Relaxed structures from a DFT study of gaseous BMe2(NCO); name: (isocyanato)dimethylborane

They can include metastable forms and fragments. An ion may have rearranged or come apart. Learned potentials proposed many of the starting structures.

The neutral form of BMe2(NCO) (1 B, 3 C, 6 H, 1 N and 1 O atoms, singlet), relaxed in ωB97X-D3(BJ):
12
pbc="F F F"
B -0.061 -0.108 -0.051
C -0.575 -1.585 -0.179
H 0.097 -2.315 0.277
H -0.789 -1.874 -1.211
H -1.527 -1.649 0.366
C 0.956 0.34 1.061
H 0.965 1.414 1.255
H 1.962 0.059 0.721
H 0.795 -0.198 2
O -0.681 3.065 -1.845
C -0.59 1.992 -1.396
N -0.552 0.861 -0.999

The cation of BMe2(NCO) (1 B, 3 C, 6 H, 1 N and 1 O atoms, charge +1, doublet), relaxed in ωB97X-D3(BJ):
12
pbc="F F F"
B 0.021 0.038 0.085
C 0.983 -0.659 -1.058
H 1.876 -0.027 -1.038
H 1.162 -1.652 -0.632
H 0.533 -0.721 -2.043
C -1.52 -0.028 -0.483
H -2.106 -0.198 0.425
H -1.685 -0.787 -1.239
H -1.663 0.98 -0.89
O 1.163 1.466 3.306
C 0.808 1.028 2.314
N 0.428 0.561 1.254

The anion of BMe2(NCO) (1 B, 3 C, 6 H, 1 N and 1 O atoms, charge -1, doublet), relaxed in ωB97X-D3(BJ):
12
pbc="F F F"
B 0.073 0.176 0.01
C -0.303 -1.382 -0.152
H 0.579 -2.031 -0.068
H -0.801 -1.585 -1.106
H -0.991 -1.695 0.646
C 1.187 0.54 1.113
H 1.34 1.62 1.205
H 2.152 0.079 0.854
H 0.922 0.145 2.103
O -2.363 1.706 -2.083
C -1.269 1.251 -1.788
N -0.527 1.176 -0.735

The neutral form of BMe(NCO) (1 B, 2 C, 3 H, 1 N and 1 O atoms, doublet), relaxed in ωB97X-D3(BJ):
8
pbc="F F F"
B 0.394 0.508 0.296
C 0.598 0.53 -1.247
H -0.368 0.492 -1.764
H 1.143 -0.382 -1.524
H 1.168 1.385 -1.609
O -1.512 -1.34 2.872
C -0.973 -0.836 1.973
N -0.45 -0.357 1.003

The cation of BMe(NCO) (1 B, 2 C, 3 H, 1 N and 1 O atoms, charge +1, singlet), relaxed in ωB97X-D3(BJ):
8
pbc="F F F"
B 0.02 0.02 -0.037
C 0.662 0.634 -1.241
H -0.098 0.853 -2
H 1.4 -0.056 -1.665
H 1.166 1.566 -0.963
O -1.55 -1.486 2.905
C -1.064 -1.019 1.995
N -0.536 -0.512 1.007

The anion of BMe(NCO) (1 B, 2 C, 3 H, 1 N and 1 O atoms, charge -1, singlet), relaxed in ωB97X-D3(BJ):
8
pbc="F F F"
B 0.578 0.849 0.343
C 0.53 0.452 -1.214
H -0.517 0.436 -1.563
H 0.918 -0.575 -1.332
H 1.104 1.113 -1.867
O -1.47 -1.383 2.696
C -0.869 -0.757 1.874
N -0.272 -0.136 1.063
